Relaxed structures from a DFT study of interstitial Hf in HfO2 (P21/c)

They can include metastable forms and reference structures, such as a clean host or a free molecule. Learned potentials proposed many of the starting structures, and made any amorphous part.

A periodic cell (Hf49O96, charge +1, net moment 1 μB), relaxed in HSE06:
145
Lattice="-4.2489 10.3633 -5.2169 4.2489 10.3633 5.2169 11.0918 -5.1816 -5.2374" pbc="T T T"
Hf 7.781 5.397 -8.953
O 5.964 6.34 -8.226
O 6.638 3.806 -7.735
O 6.647 8.973 -7.728
O 8.405 6.067 -7.068
O 8.506 11.26 -7.061
O 8.506 0.89 -7.047
O 3.33 6.013 -7.018
Hf 5.073 4.935 -6.737
Hf 5.068 10.165 -6.745
Hf 7.314 2.374 -6.313
Hf 2.187 7.558 -6.314
Hf 7.345 7.601 -6.266
O 3.918 8.63 -6.057
O 9.017 -1.676 -6.039
O 3.897 3.472 -5.998
O 9.014 3.487 -6.024
O -1.223 8.655 -6.02
O 9.033 8.661 -6
O 10.845 -3.806 -5.447
O 10.849 1.298 -5.35
O 5.763 6.448 -5.406
O 10.861 11.617 -5.357
O 5.74 1.267 -5.338
O 0.609 6.437 -5.315
O 10.839 6.434 -5.331
O 0.605 11.613 -5.33
O 5.725 11.611 -5.343
O 6.218 3.935 -5.119
O 1.097 9.099 -5.111
O 6.225 9.106 -5.126
O 8.071 11.995 -4.478
O 8.036 1.751 -4.413
O 2.935 6.903 -4.43
O 8.066 6.91 -4.413
O -2.174 12.078 -4.447
O 2.896 12.089 -4.414
Hf 9.786 -2.218 -4.161
Hf 4.647 7.985 -4.161
Hf 4.664 2.816 -4.14
Hf 9.766 2.808 -4.144
Hf -0.46 7.982 -4.138
Hf 9.795 7.989 -4.115
Hf 9.782 13.027 -4.128
Hf 4.615 13.149 -4.14
Hf -0.455 13.17 -4.135
Hf 6.853 0.235 -3.7
Hf 12.017 0.254 -3.717
Hf 1.763 5.397 -3.707
Hf 6.89 5.392 -3.711
Hf 11.984 5.373 -3.705
Hf 1.743 10.573 -3.699
Hf 6.869 10.556 -3.706
Hf 12.018 10.559 -3.706
Hf 6.722 15.732 -3.621
O 3.477 9.503 -3.453
O 8.619 -0.76 -3.438
O 3.472 4.305 -3.419
O 8.61 4.324 -3.417
O -1.646 9.481 -3.398
O 8.596 9.469 -3.404
O 3.473 14.69 -3.417
O 8.453 14.445 -3.333
O 5.317 6.509 -2.768
O 5.314 11.683 -2.752
O 5.297 1.346 -2.722
O 10.435 1.332 -2.731
O 0.198 6.523 -2.724
O 10.468 6.505 -2.701
O 10.443 11.639 -2.715
O 0.166 11.692 -2.712
O 5.213 16.919 -2.673
O 5.808 -1.322 -2.505
O 0.677 3.85 -2.511
O 10.916 3.85 -2.504
O 5.792 3.854 -2.514
O 0.651 9.037 -2.495
O 5.787 9.016 -2.538
O 10.917 9.016 -2.503
O 0.674 14.193 -2.498
O 5.721 14.192 -2.479
O 2.502 0.859 -1.84
O 7.597 0.87 -1.795
O 7.623 6.045 -1.819
O 2.501 6.05 -1.826
O 2.488 11.222 -1.808
O 7.626 11.241 -1.83
O 2.467 16.397 -1.795
O 12.826 6.031 -1.727
Hf 4.223 4.969 -1.553
Hf 4.224 10.148 -1.562
Hf 4.223 -0.214 -1.532
Hf -0.869 4.995 -1.531
Hf 9.334 4.954 -1.513
Hf 9.335 10.143 -1.528
Hf -0.906 10.154 -1.515
Hf -0.88 15.328 -1.536
Hf 4.193 15.33 -1.503
Hf 1.362 2.394 -1.123
Hf 6.422 2.38 -1.093
Hf 11.542 2.368 -1.09
Hf 1.331 7.563 -1.106
Hf 6.461 7.558 -1.123
Hf 11.544 7.576 -1.073
Hf 1.316 12.724 -1.08
Hf 6.444 12.738 -1.113
Hf 1.339 17.902 -1.107
O 3.067 8.615 -0.863
O 3.059 3.47 -0.808
O 8.129 3.458 -0.818
O 13.23 3.517 -0.786
O 8.159 8.642 -0.818
O 3.025 13.813 -0.806
O 4.889 6.435 -0.154
O 4.888 11.625 -0.166
O 9.943 6.447 -0.105
O 5.372 9.117 0.036
O 5.348 3.929 0.105
O 10.4 3.88 0.116
O 0.272 4 0.094
O 0.247 9.125 0.114
O 10.468 9.12 0.092
O 0.252 14.284 0.121
O 5.348 14.291 0.102
O 0.116 19.571 0.063
Hf 13.386 5.36 0.343
O 2.099 6.882 0.76
O 7.162 6.922 0.799
O 2.067 12.072 0.831
O 7.207 12.088 0.766
O 2.051 17.285 0.802
O 12.216 7.077 0.894
Hf 3.84 7.936 0.998
Hf 8.908 7.981 1.075
Hf 3.796 13.176 1.055
Hf 6.085 10.571 1.43
Hf 6.015 5.39 1.504
O 2.626 9.444 1.706
O 2.598 4.285 1.822
O 7.78 9.519 1.772
O 2.635 14.684 1.797
O 4.527 11.707 2.391
O 4.424 6.483 2.47
O 5.065 8.928 2.59
Hf 3.564 10.138 3.385

A periodic cell (Hf49O96, charge +2), relaxed in HSE06:
145
Lattice="-4.2489 10.3633 -5.2169 4.2489 10.3633 5.2169 11.0918 -5.1816 -5.2374" pbc="T T T"
Hf 7.723 5.234 -8.963
Hf 8.416 7.907 -8.133
O 6.327 6.622 -7.948
O 6.64 3.846 -7.727
O 6.703 9.122 -7.623
O 8.468 0.889 -7.081
O 3.394 6.075 -7.043
O 8.507 6.095 -7.042
O 8.495 11.259 -7.029
Hf 5.051 4.924 -6.737
Hf 5.071 10.15 -6.721
Hf 7.288 2.374 -6.308
Hf 2.191 7.555 -6.31
O 9.007 8.564 -6.178
O 9.111 -1.711 -6.019
O 3.904 3.454 -6.032
O 9.001 3.475 -6.014
Hf 7.079 7.537 -5.994
O 3.915 8.627 -5.992
O -1.204 8.661 -6.023
O 10.872 -3.982 -5.353
O 5.736 1.238 -5.353
O 0.684 11.619 -5.382
O 10.866 1.171 -5.346
O 0.625 6.426 -5.343
O 10.841 6.43 -5.349
O 5.736 11.609 -5.322
O 10.849 11.625 -5.347
O 5.602 6.333 -5.234
O 6.226 3.886 -5.113
O 1.104 9.112 -5.116
O 6.15 9.106 -5.018
O -2.037 11.857 -4.494
O 8.063 1.688 -4.447
O 2.878 6.916 -4.383
O 2.925 12.101 -4.415
O 8.024 12.093 -4.418
O 8.023 6.879 -4.317
Hf -0.279 13.159 -4.299
Hf -0.447 7.972 -4.151
Hf 9.73 13.151 -4.155
Hf 9.713 -2.394 -4.142
Hf 4.644 2.784 -4.139
Hf 9.74 2.829 -4.138
Hf 4.565 7.985 -4.051
Hf 9.78 7.962 -4.146
Hf 4.65 13.169 -4.128
Hf 6.877 0.2 -3.721
Hf 11.974 0.341 -3.692
Hf 1.75 5.375 -3.685
Hf 11.989 5.394 -3.719
Hf 1.753 10.58 -3.696
Hf 6.861 10.59 -3.669
Hf 11.965 10.591 -3.743
Hf 6.863 15.755 -3.702
Hf 6.832 5.333 -3.631
O 8.599 9.494 -3.479
O 8.608 -0.892 -3.394
O 3.479 4.314 -3.418
O 8.572 4.294 -3.4
O -1.657 9.404 -3.359
O 3.455 9.518 -3.397
O 3.5 14.693 -3.434
O 8.603 14.691 -3.423
O 5.334 1.324 -2.754
O 10.408 1.384 -2.719
O 0.188 6.521 -2.725
O 5.288 6.517 -2.675
O 10.415 6.53 -2.737
O 0.153 11.723 -2.744
O 5.294 11.705 -2.707
O 10.408 11.697 -2.746
O 5.317 16.879 -2.733
O 5.805 -1.343 -2.515
O 5.776 3.83 -2.515
O 10.903 3.877 -2.511
O 0.68 9.036 -2.5
O 5.76 9.035 -2.466
O 10.913 9.024 -2.535
O 0.706 14.221 -2.527
O 5.799 14.215 -2.491
O 0.646 3.852 -2.427
O 2.534 0.878 -1.848
O 7.631 0.855 -1.83
O 2.489 6.038 -1.789
O 7.584 6.004 -1.762
O 12.739 6.073 -1.844
O 2.47 11.231 -1.804
O 7.615 11.226 -1.811
O 2.512 16.415 -1.815
Hf 4.236 -0.226 -1.556
Hf -0.942 5.014 -1.591
Hf 9.337 10.141 -1.553
Hf 4.215 4.985 -1.529
Hf 9.338 4.975 -1.52
Hf -0.884 10.122 -1.516
Hf 4.208 10.163 -1.504
Hf 4.22 15.327 -1.526
Hf -0.847 15.391 -1.525
Hf 1.327 2.325 -1.106
Hf 6.5 2.371 -1.131
Hf 11.531 2.398 -1.087
Hf 1.337 7.564 -1.092
Hf 6.44 7.562 -1.075
Hf 11.565 7.56 -1.117
Hf 6.422 12.733 -1.085
Hf 1.323 12.75 -1.102
Hf 1.347 17.926 -1.097
O 3.063 3.436 -0.821
O 8.207 3.427 -0.826
O 13.249 3.472 -0.818
O 3.053 8.633 -0.82
O 8.181 8.626 -0.838
O 3.047 13.816 -0.816
O 4.863 6.447 -0.088
O 10.009 6.446 -0.133
O 4.86 11.622 -0.106
O 5.443 3.967 0.041
O 10.471 3.929 0.112
O 0.229 9.084 0.11
O 5.356 9.112 0.113
O 10.5 9.1 0.08
O 0.198 14.293 0.085
O 5.347 14.274 0.133
O 0.221 19.408 0.088
O 0.476 3.693 0.431
O 7.187 6.93 0.81
O 12.306 6.879 0.762
O 2.059 6.963 0.809
O 2.049 12.103 0.798
O 7.181 12.08 0.783
O 2.079 17.249 0.776
Hf 3.807 8 1.084
Hf 8.917 7.984 1.065
Hf 3.771 13.158 1.086
Hf 6.03 5.413 1.518
Hf 6.017 10.573 1.513
O 2.712 4.413 1.765
O 2.62 9.512 1.785
O 7.747 9.493 1.782
O 2.6 14.689 1.778
O 4.447 6.527 2.513
O 4.453 11.699 2.493
O 4.927 9.036 2.714
Hf 3.345 10.138 3.681

A periodic cell (Hf49O96, charge +3, net moment 1 μB), relaxed in HSE06:
145
Lattice="-4.2489 10.3633 -5.2169 4.2489 10.3633 5.2169 11.0918 -5.1816 -5.2374" pbc="T T T"
Hf 7.685 5.34 -8.933
O 6.133 6.5 -7.909
O 6.65 3.849 -7.747
O 6.659 8.998 -7.704
O 8.493 11.281 -7.058
O 8.473 0.859 -7.026
O 3.334 6.03 -7.021
O 8.42 6.061 -7.024
Hf 5.037 4.931 -6.76
Hf 5.078 10.156 -6.762
Hf 7.279 2.363 -6.323
Hf 2.192 7.56 -6.329
Hf 7.025 7.562 -6.179
O 3.9 3.417 -6.055
O 9.044 -1.741 -6.037
O 9.018 3.427 -6.03
O 3.924 8.624 -6.038
O -1.185 8.65 -6.02
O 8.903 8.743 -6.037
O 10.658 6.635 -5.679
O 5.736 1.249 -5.364
O 10.897 -3.932 -5.311
O 10.863 1.274 -5.341
O 0.62 6.442 -5.349
O 5.627 6.398 -5.288
O 5.737 11.608 -5.332
O 10.872 11.691 -5.332
O 6.222 3.921 -5.154
O 1.106 9.125 -5.13
O 6.166 9.095 -5.078
O 8.006 6.915 -4.453
O 2.929 12.101 -4.469
O 8.038 1.73 -4.423
O 2.88 6.941 -4.41
O 8.045 12.072 -4.424
O -2.138 12.148 -4.273
Hf 4.648 2.797 -4.167
Hf 9.755 -2.382 -4.14
Hf 9.757 2.787 -4.133
Hf -0.443 7.968 -4.146
Hf 4.579 7.992 -4.096
Hf 9.753 8.013 -4.138
Hf 4.657 13.171 -4.142
Hf 9.745 13.166 -4.141
Hf 1.794 10.575 -3.751
Hf 6.878 0.199 -3.747
Hf 11.979 0.222 -3.711
Hf 1.753 5.39 -3.72
Hf 6.884 5.37 -3.708
Hf 6.855 10.59 -3.68
Hf 11.995 10.584 -3.701
Hf 6.867 15.764 -3.717
Hf 12.042 5.346 -3.645
O 3.508 4.36 -3.482
O 8.616 -0.863 -3.44
O 8.604 4.317 -3.444
O -1.665 9.459 -3.386
O 3.465 9.509 -3.402
O 8.564 9.482 -3.427
O 3.448 14.647 -3.409
O 8.581 14.678 -3.428
O 0.161 11.605 -2.865
O 5.332 1.327 -2.785
O 10.443 6.506 -2.822
O 5.292 16.877 -2.75
O 10.422 1.322 -2.73
O 0.191 6.489 -2.722
O 5.32 6.533 -2.729
O 5.282 11.705 -2.718
O 10.416 11.693 -2.742
O 5.803 3.844 -2.569
O 5.8 -1.341 -2.534
O 0.675 3.834 -2.497
O 10.907 3.838 -2.511
O 0.686 8.983 -2.504
O 5.759 9.04 -2.487
O 10.886 9.021 -2.523
O 0.526 14.088 -2.51
O 5.775 14.211 -2.506
Hf -1.462 12.775 -2.318
O 7.635 0.847 -1.851
O 2.499 0.88 -1.761
O 12.739 6.031 -1.798
O 2.527 6.072 -1.844
O 7.618 6.051 -1.828
O 7.592 11.224 -1.81
O 2.488 11.25 -1.844
O 2.493 16.406 -1.822
Hf 4.233 -0.225 -1.578
Hf 4.268 5.043 -1.622
Hf 9.347 4.987 -1.553
Hf -0.899 4.974 -1.517
Hf -0.852 9.978 -1.518
Hf 4.221 10.16 -1.507
Hf 9.325 10.151 -1.547
Hf 4.239 15.344 -1.537
Hf -0.863 15.517 -1.492
Hf 6.542 2.384 -1.206
Hf 1.3 2.397 -1.091
Hf 11.538 2.39 -1.079
Hf 1.361 7.519 -1.088
Hf 6.454 7.58 -1.103
Hf 11.569 7.569 -1.112
Hf 6.416 12.735 -1.088
Hf 1.422 12.757 -1.087
Hf 1.374 17.945 -1.079
O 8.221 3.448 -0.853
O 3.049 3.508 -0.92
O 13.268 3.464 -0.803
O 8.164 8.646 -0.815
O 3.03 8.67 -0.784
O 3.043 13.863 -0.771
O 4.955 1.269 -0.245
O 9.997 6.451 -0.159
O 4.872 6.478 -0.126
O 4.836 11.626 -0.095
O 5.493 4.034 -0.02
O 0.252 3.928 0.12
O 10.472 3.932 0.105
O 5.359 9.124 0.115
O 10.481 9.103 0.075
O 0.236 9.165 0.119
O 0.182 14.349 0.104
O 5.338 14.282 0.113
O 0.246 19.471 0.111
Hf 4.024 2.83 0.691
O 2.1 6.864 0.789
O 7.195 6.907 0.787
O 12.292 6.91 0.793
O 1.992 12.079 0.789
O 7.158 12.094 0.812
O 2.094 17.252 0.796
Hf 3.809 7.985 1.068
Hf 8.923 7.995 1.058
Hf 3.787 13.172 1.108
Hf 6.055 5.442 1.494
Hf 6.005 10.584 1.534
O 2.577 4.236 1.847
O 2.629 9.47 1.842
O 7.723 9.494 1.792
O 2.598 14.654 1.826
O 4.448 6.496 2.491
O 4.429 11.7 2.524
O 4.933 9.019 2.724
Hf 3.376 10.13 3.721

A periodic cell (Hf49O96, charge +4), relaxed in HSE06:
145
Lattice="-4.2489 10.3633 -5.2169 4.2489 10.3633 5.2169 11.0918 -5.1816 -5.2374" pbc="T T T"
Hf 7.679 5.191 -8.964
Hf 8.334 7.983 -8.162
O 6.323 6.633 -7.954
O 6.641 3.871 -7.73
O 6.714 9.063 -7.536
O 8.458 0.9 -7.079
O 8.507 6.203 -7.093
O 8.516 11.265 -7.084
O 3.395 6.079 -7.046
Hf 5.011 4.898 -6.739
Hf 5.045 10.147 -6.701
Hf 7.277 2.38 -6.301
Hf 2.183 7.554 -6.312
O 8.979 8.572 -6.21
O 9.108 -1.721 -6.03
O 3.888 3.444 -6.022
O 8.978 3.526 -6.025
O 3.931 8.613 -5.981
O -1.203 8.662 -6.026
Hf 7.036 7.509 -5.876
O 10.852 1.205 -5.36
O 10.836 6.441 -5.359
O 0.68 11.631 -5.381
O 10.925 -3.988 -5.339
O 5.734 1.235 -5.35
O 0.616 6.437 -5.339
O 5.739 11.578 -5.32
O 10.849 11.621 -5.349
O 5.608 6.328 -5.219
O 6.208 3.885 -5.111
O 1.11 9.119 -5.122
O 6.153 9.058 -4.973
O 8.064 1.696 -4.454
O 2.867 6.911 -4.383
O -2.068 12.031 -4.398
O 2.912 12.108 -4.414
O 8.029 12.063 -4.441
O 8.043 6.847 -4.337
Hf -0.139 13.164 -4.283
Hf 9.659 -2.409 -4.159
Hf 9.73 2.847 -4.154
Hf -0.451 7.982 -4.157
Hf 9.71 13.135 -4.164
Hf 4.631 2.774 -4.131
Hf 9.811 7.971 -4.143
Hf 4.649 13.164 -4.121
Hf 4.524 7.982 -4.01
Hf 6.876 0.199 -3.734
Hf 11.942 0.408 -3.732
Hf 1.739 5.373 -3.682
Hf 11.994 5.387 -3.722
Hf 1.762 10.572 -3.691
Hf 11.965 10.605 -3.741
Hf 6.842 15.74 -3.701
Hf 6.821 5.295 -3.596
Hf 6.86 10.585 -3.648
O 8.591 9.469 -3.48
O 8.633 -0.882 -3.394
O 3.473 4.311 -3.409
O 8.564 4.289 -3.391
O -1.657 9.483 -3.397
O 3.452 9.524 -3.384
O 3.514 14.698 -3.434
O 8.593 14.674 -3.414
O 5.343 1.319 -2.752
O 0.185 11.735 -2.752
O 10.407 1.363 -2.736
O 0.182 6.532 -2.727
O 5.291 6.517 -2.674
O 10.416 6.529 -2.743
O 5.289 11.704 -2.699
O 10.404 11.709 -2.744
O 5.318 16.879 -2.729
O 5.819 -1.343 -2.521
O 5.771 3.825 -2.508
O 10.899 3.864 -2.52
O 10.916 9.027 -2.548
O 0.656 9.051 -2.507
O 0.713 14.232 -2.549
O 5.8 14.212 -2.485
O 0.647 3.863 -2.407
O 5.752 9.038 -2.447
O 7.632 0.842 -1.833
O 2.53 0.884 -1.802
O 2.486 6.048 -1.795
O 7.588 6.003 -1.759
O 12.741 6.068 -1.847
O 2.471 11.225 -1.794
O 7.619 11.232 -1.814
O 2.511 16.414 -1.807
Hf 4.242 -0.228 -1.561
Hf -0.958 5.026 -1.6
Hf 9.338 10.141 -1.553
Hf 4.203 4.996 -1.53
Hf 9.344 4.97 -1.516
Hf -0.887 10.155 -1.523
Hf 4.211 10.169 -1.482
Hf 4.225 15.327 -1.517
Hf -0.828 15.401 -1.519
Hf 1.343 2.355 -1.109
Hf 6.523 2.367 -1.146
Hf 11.534 2.389 -1.092
Hf 1.333 7.582 -1.112
Hf 6.447 7.569 -1.07
Hf 11.553 7.552 -1.133
Hf 1.341 12.748 -1.099
Hf 6.407 12.727 -1.076
Hf 1.353 17.928 -1.099
O 3.094 3.45 -0.777
O 8.221 3.412 -0.832
O 13.244 3.469 -0.82
O 3.054 8.633 -0.818
O 8.186 8.633 -0.832
O 3.048 13.817 -0.813
O 4.871 6.444 -0.085
O 10.003 6.439 -0.133
O 4.853 11.623 -0.09
O 5.484 3.972 0.044
O 10.474 3.912 0.112
O 0.224 9.094 0.096
O 5.357 9.116 0.129
O 10.514 9.097 0.073
O 0.186 14.302 0.072
O 5.341 14.275 0.141
O 0.212 19.396 0.095
O 0.436 3.725 0.478
O 12.296 6.854 0.746
O 2.075 6.937 0.784
O 7.194 6.95 0.817
O 2.04 12.111 0.802
O 7.173 12.076 0.797
O 2.067 17.28 0.791
Hf 3.818 8.001 1.083
Hf 8.927 7.993 1.067
Hf 3.767 13.158 1.094
Hf 6.064 5.438 1.52
Hf 6.015 10.573 1.531
O 2.673 4.285 1.776
O 2.621 9.504 1.786
O 7.751 9.502 1.793
O 2.602 14.705 1.774
O 4.44 6.513 2.508
O 4.455 11.708 2.506
O 4.925 9.032 2.722
Hf 3.343 10.14 3.676

A periodic cell (Hf49O96, charge -1, net moment 1 μB), relaxed in HSE06:
145
Lattice="-4.2489 10.3633 -5.2169 4.2489 10.3633 5.2169 11.0918 -5.1816 -5.2374" pbc="T T T"
Hf 7.732 5.403 -8.963
O 6.14 6.502 -7.981
O 6.612 3.87 -7.772
O 6.628 9.008 -7.749
O 8.461 6.034 -7.056
O 8.462 0.881 -7.043
O 3.33 6.093 -6.971
O 8.434 11.073 -7.032
Hf 5.063 4.988 -6.776
Hf 5.071 10.11 -6.752
Hf 7.282 2.39 -6.343
Hf 7.301 7.544 -6.331
Hf 2.144 7.599 -6.234
O 9.042 8.597 -6.064
O 8.971 -1.699 -5.997
O 3.906 3.486 -6.039
O 9.018 3.457 -6.04
O -1.161 8.604 -6.038
O 3.89 8.653 -5.999
O 10.947 -3.881 -5.372
O 5.731 1.284 -5.355
O 5.73 6.425 -5.356
O 10.867 6.421 -5.351
O 10.841 1.242 -5.336
O 5.707 11.539 -5.318
O 0.652 11.628 -5.337
O 10.868 11.579 -5.338
O 0.611 6.425 -5.248
O 6.239 3.936 -5.131
O 1.096 9.112 -5.07
O 6.232 9.065 -5.125
O 6.266 14.205 -5.041
O 8.046 1.717 -4.45
O 8.057 6.883 -4.451
O 2.921 6.919 -4.371
O 8.063 12.045 -4.435
O -2.139 12.087 -4.405
O 2.932 12.093 -4.411
Hf 9.747 -2.386 -4.182
Hf 9.746 2.792 -4.154
Hf 9.763 7.996 -4.156
Hf 9.785 13.171 -4.213
Hf 4.671 2.83 -4.147
Hf -0.481 7.979 -4.105
Hf 4.663 7.971 -4.132
Hf -0.431 13.164 -4.143
Hf 4.645 13.178 -4.14
Hf 6.861 0.223 -3.704
Hf 11.994 0.19 -3.722
Hf 1.748 5.398 -3.656
Hf 6.933 5.388 -3.676
Hf 12.032 5.417 -3.715
Hf 1.768 10.579 -3.687
Hf 6.852 10.562 -3.702
Hf 11.971 10.57 -3.709
O 8.459 14.663 -3.473
Hf 6.626 15.791 -3.484
O 8.557 -0.911 -3.412
O 3.487 4.321 -3.413
O 8.677 4.305 -3.381
O -1.637 9.498 -3.411
O 3.486 9.494 -3.419
O 8.56 9.473 -3.425
O 3.487 14.711 -3.4
O 10.407 6.539 -2.767
O 5.321 1.365 -2.731
O 10.414 1.358 -2.739
O 0.184 6.526 -2.68
O 5.331 6.504 -2.737
O 0.193 11.686 -2.722
O 5.304 11.695 -2.725
O 10.412 11.723 -2.749
O 5.149 16.987 -2.561
O 5.808 -1.292 -2.471
O 0.659 3.868 -2.469
O 5.819 3.859 -2.512
O 0.666 9.033 -2.466
O 5.785 9.019 -2.516
O 10.859 9.056 -2.538
O 0.682 14.19 -2.513
O 5.707 14.204 -2.418
O 11.125 3.942 -2.331
O 12.925 6.243 -1.938
O 2.498 0.858 -1.788
O 7.639 0.886 -1.828
O 2.5 6.037 -1.774
O 7.65 6.092 -1.817
O 2.506 11.228 -1.812
O 7.608 11.249 -1.825
O 2.444 16.358 -1.765
Hf 4.215 -0.195 -1.512
Hf -0.931 4.951 -1.501
Hf 4.245 4.976 -1.533
Hf 9.456 5.045 -1.458
Hf -0.903 10.149 -1.518
Hf 4.223 10.143 -1.531
Hf 9.322 10.164 -1.542
Hf -0.877 15.306 -1.537
Hf 4.161 15.339 -1.448
Hf 11.561 2.233 -1.093
Hf 1.366 2.4 -1.089
Hf 6.487 2.399 -1.093
Hf 11.439 7.541 -1.077
Hf 1.319 7.551 -1.065
Hf 6.464 7.563 -1.086
Hf 1.32 12.725 -1.093
Hf 6.437 12.737 -1.082
Hf 1.327 17.912 -1.091
O 13.443 3.179 -1.019
O 3.088 3.46 -0.814
O 8.202 3.471 -0.794
O 3.046 8.623 -0.823
O 8.13 8.697 -0.791
O 3.03 13.812 -0.79
Hf 12.338 4.94 -0.375
O 4.868 6.442 -0.132
O 4.882 11.631 -0.132
O 9.715 6.514 0.047
O 0.232 3.921 0.118
O 5.386 3.94 0.097
O 5.349 9.133 0.068
O 10.443 9.147 0.104
O 0.248 14.267 0.103
O 0.364 19.436 0.08
O 0.232 9.094 0.161
O 5.341 14.289 0.155
O 12.275 6.799 0.754
O 2.057 6.912 0.832
O 2.092 12.075 0.758
O 7.2 12.112 0.791
O 2.075 17.253 0.818
O 7.099 6.99 0.86
Hf 3.807 7.975 1.068
Hf 8.879 8.034 1.125
Hf 3.785 13.171 1.097
Hf 6.014 5.406 1.52
Hf 6.036 10.585 1.48
O 2.694 9.537 1.744
O 2.635 4.308 1.768
O 7.76 9.591 1.801
O 2.601 14.665 1.819
O 4.415 6.488 2.491
O 4.53 11.731 2.453
O 5.065 8.958 2.63
Hf 3.562 10.148 3.589

A periodic cell (Hf49O96, charge +3, net moment 1 μB), relaxed in HSE06:
145
Lattice="-4.2489 10.3633 -5.2169 4.2489 10.3633 5.2169 11.0918 -5.1816 -5.2374" pbc="T T T"
Hf 7.706 5.209 -8.962
Hf 8.306 7.951 -8.137
O 6.318 6.639 -7.945
O 6.645 3.867 -7.729
O 6.683 9.122 -7.589
O 8.464 0.893 -7.08
O 8.515 6.127 -7.085
O 8.509 11.267 -7.069
O 3.396 6.079 -7.046
Hf 5.038 4.921 -6.732
Hf 5.05 10.151 -6.704
Hf 7.284 2.378 -6.306
Hf 2.187 7.555 -6.313
O 8.982 8.578 -6.182
O 9.101 -1.717 -6.027
O 3.897 3.456 -6.024
O 8.993 3.499 -6.027
O 3.915 8.625 -5.986
O -1.201 8.654 -6.031
Hf 7.068 7.532 -5.929
O 5.733 1.238 -5.352
O 10.856 1.197 -5.357
O 10.841 6.435 -5.358
O 0.678 11.632 -5.377
O 10.911 -3.987 -5.342
O 0.621 6.431 -5.342
O 5.737 11.601 -5.325
O 10.847 11.618 -5.349
O 5.6 6.328 -5.218
O 6.221 3.885 -5.111
O 1.107 9.118 -5.122
O 6.138 9.094 -4.993
O 8.063 1.693 -4.454
O 2.871 6.914 -4.385
O -2.059 11.983 -4.417
O 2.92 12.102 -4.416
O 8.029 12.076 -4.434
O 8.044 6.854 -4.318
Hf -0.181 13.164 -4.275
Hf 9.671 -2.395 -4.151
Hf -0.446 7.972 -4.159
Hf 9.719 13.145 -4.159
Hf 4.638 2.782 -4.134
Hf 9.732 2.844 -4.15
Hf 9.793 7.966 -4.147
Hf 4.652 13.166 -4.125
Hf 4.551 7.979 -4.032
Hf 6.871 0.203 -3.73
Hf 11.945 0.385 -3.719
Hf 1.746 5.375 -3.684
Hf 11.992 5.389 -3.721
Hf 1.766 10.57 -3.692
Hf 6.86 10.588 -3.66
Hf 11.965 10.596 -3.742
Hf 6.854 15.746 -3.701
Hf 6.825 5.32 -3.616
O 8.594 9.483 -3.477
O 8.604 -0.888 -3.394
O 3.475 4.312 -3.41
O 8.565 4.29 -3.393
O -1.649 9.445 -3.396
O 3.457 9.516 -3.387
O 3.509 14.696 -3.434
O 8.6 14.683 -3.416
O 5.334 1.323 -2.751
O 0.185 11.728 -2.751
O 10.406 1.38 -2.734
O 0.186 6.525 -2.727
O 5.289 6.518 -2.669
O 10.418 6.529 -2.741
O 5.293 11.704 -2.703
O 10.408 11.707 -2.745
O 5.318 16.878 -2.732
O 5.81 -1.342 -2.52
O 5.773 3.829 -2.509
O 10.901 3.874 -2.515
O 0.671 9.041 -2.507
O 5.76 9.035 -2.453
O 10.913 9.026 -2.545
O 0.711 14.226 -2.546
O 5.801 14.213 -2.487
O 0.65 3.857 -2.416
O 2.529 0.88 -1.811
O 7.628 0.854 -1.836
O 2.489 6.045 -1.794
O 7.585 6.003 -1.756
O 12.744 6.072 -1.847
O 2.477 11.226 -1.798
O 7.619 11.232 -1.812
O 2.512 16.412 -1.81
Hf 4.238 -0.228 -1.558
Hf -0.949 5.017 -1.593
Hf 9.337 10.142 -1.555
Hf 4.209 4.992 -1.53
Hf 9.34 4.973 -1.518
Hf -0.886 10.141 -1.527
Hf 4.214 10.164 -1.491
Hf 4.225 15.325 -1.521
Hf -0.841 15.386 -1.522
Hf 1.34 2.35 -1.1
Hf 6.513 2.371 -1.141
Hf 11.535 2.395 -1.092
Hf 1.335 7.575 -1.104
Hf 6.445 7.566 -1.071
Hf 11.555 7.554 -1.129
Hf 1.337 12.745 -1.098
Hf 6.419 12.731 -1.079
Hf 1.348 17.923 -1.097
O 3.086 3.448 -0.784
O 8.212 3.422 -0.828
O 13.248 3.474 -0.817
O 3.054 8.633 -0.814
O 8.183 8.632 -0.833
O 3.05 13.816 -0.814
O 4.871 6.442 -0.084
O 10.003 6.444 -0.134
O 4.86 11.622 -0.096
O 10.473 3.921 0.111
O 5.466 3.965 0.05
O 0.23 9.089 0.103
O 5.357 9.114 0.126
O 10.506 9.1 0.074
O 0.195 14.294 0.073
O 5.345 14.275 0.138
O 0.221 19.399 0.094
O 0.435 3.727 0.442
O 12.298 6.863 0.75
O 2.075 6.936 0.792
O 7.192 6.945 0.817
O 2.049 12.104 0.799
O 7.177 12.08 0.794
O 2.073 17.262 0.783
Hf 3.814 8 1.085
Hf 8.925 7.991 1.067
Hf 3.772 13.157 1.091
Hf 6.056 5.432 1.522
Hf 6.016 10.575 1.526
O 2.673 4.301 1.786
O 2.62 9.504 1.789
O 7.749 9.502 1.789
O 2.603 14.695 1.777
O 4.442 6.514 2.51
O 4.455 11.705 2.502
O 4.926 9.033 2.721
Hf 3.347 10.142 3.68
